Relaxed structures: Ir(111) on ZrSiO4(101) (zircon structure)

The metal film is strained to fit the substrate, and the learned potential PET-MAD placed it. DFT then relaxed the substrate's upper half and the film's two nearest planes, with the rest of the film rigid.

The substrate's slab alone (48 O, 12 Si and 12 Zr atoms), relaxed in r2SCAN+rVV10:
72
Lattice="5.5476 0 0 0.7091 15.924 0 0 0 27.4127" pbc="T T F"
O 4.968 -0.001 5.5
O 1.8 3.21 5.5
O 3.356 5.307 5.5
O 5.735 8.518 5.5
O 1.743 10.615 5.5
O 4.122 13.826 5.5
Zr 0.808 1.458 5.588
Zr 4.743 6.766 5.588
Zr 3.13 12.074 5.588
O 4.733 2.661 5.89
O 3.12 7.969 5.89
O 1.507 13.277 5.89
Si 2.102 4.612 6.243
Si 0.489 9.92 6.243
Si 4.424 15.228 6.243
O 2.374 0.297 6.271
O 0.762 5.605 6.271
O 4.696 10.913 6.271
Si 4.793 2.615 7.475
Si 3.18 7.924 7.475
Si 1.567 13.232 7.475
O 0.576 1.629 7.636
O 4.511 6.937 7.636
O 2.898 12.245 7.636
O 2.226 4.519 7.909
O 0.613 9.827 7.909
O 4.548 15.135 7.909
O 3.516 2.037 8.271
O 4.976 4.005 8.271
O 1.903 7.345 8.271
O 3.363 9.313 8.271
O 5.838 12.653 8.271
O 1.75 14.621 8.271
Zr 2.096 0.502 8.592
Zr 0.483 5.811 8.592
Zr 4.418 11.118 8.592
Zr 3.175 3.815 9.66
Zr 1.562 9.123 9.66
Zr 5.497 14.431 9.66
O 0.327 0.287 9.989
O 1.787 2.258 9.989
O 4.261 5.596 9.989
O 5.722 7.566 9.989
O 2.648 10.904 9.989
O 4.109 12.874 9.989
O 1.461 5.085 10.377
O 5.396 10.393 10.377
O 3.783 15.701 10.377
O 4.717 2.672 10.63
O 3.104 7.98 10.63
O 1.491 13.288 10.63
Si 0.501 1.685 10.777
Si 4.436 6.993 10.777
Si 2.823 12.301 10.777
O 2.923 4.001 12.004
O 1.31 9.309 12.004
O 5.245 14.617 12.004
Si 1.589 4.991 12.053
Si 5.523 10.299 12.053
Si 3.91 15.607 12.053
O 0.568 1.635 12.363
O 4.503 6.943 12.363
O 2.89 12.251 12.363
Zr 4.494 2.837 12.671
Zr 2.881 8.145 12.671
Zr 1.268 13.453 12.671
O 3.501 1.086 12.787
O 0.333 4.296 12.787
O 1.888 6.394 12.787
O 4.267 9.604 12.787
O 5.823 11.702 12.787
O 2.655 14.912 12.787

The strained film alone (56 Ir atoms), relaxed in r2SCAN+rVV10:
56
Lattice="5.5476 0 0 0.7091 15.924 0 0 0 27.4127" pbc="T T F"
Ir 0.184 1.704 15.065
Ir 2.958 1.704 15.065
Ir 1.474 3.979 15.065
Ir 4.248 3.979 15.065
Ir 2.764 6.254 15.065
Ir 5.538 6.254 15.065
Ir 1.281 8.529 15.065
Ir 4.054 8.529 15.065
Ir 2.571 10.804 15.065
Ir 5.345 10.804 15.065
Ir 1.087 13.079 15.065
Ir 3.861 13.079 15.065
Ir 2.377 15.353 15.065
Ir 5.151 15.353 15.065
Ir 1.581 0.976 17.246
Ir 4.355 0.976 17.246
Ir 2.872 3.251 17.246
Ir 5.645 3.251 17.246
Ir 1.388 5.526 17.246
Ir 4.162 5.526 17.246
Ir 2.678 7.8 17.246
Ir 5.452 7.8 17.246
Ir 1.194 10.075 17.246
Ir 3.968 10.075 17.246
Ir 2.484 12.35 17.246
Ir 5.258 12.35 17.246
Ir 1 14.625 17.246
Ir 3.774 14.625 17.246
Ir 0.206 0.242 19.423
Ir 2.98 0.242 19.423
Ir 1.496 2.517 19.423
Ir 4.27 2.517 19.423
Ir 2.786 4.792 19.423
Ir 5.56 4.792 19.423
Ir 1.303 7.067 19.423
Ir 4.076 7.067 19.423
Ir 2.593 9.342 19.423
Ir 5.366 9.342 19.423
Ir 1.109 11.617 19.423
Ir 3.883 11.617 19.423
Ir 2.399 13.891 19.423
Ir 5.173 13.891 19.423
Ir 0.142 1.759 21.637
Ir 2.915 1.759 21.637
Ir 1.432 4.034 21.637
Ir 4.205 4.034 21.637
Ir 2.722 6.309 21.637
Ir 5.496 6.309 21.637
Ir 1.238 8.583 21.637
Ir 4.012 8.583 21.637
Ir 2.528 10.858 21.637
Ir 5.302 10.858 21.637
Ir 1.044 13.133 21.637
Ir 3.818 13.133 21.637
Ir 2.334 15.408 21.637
Ir 5.108 15.408 21.637
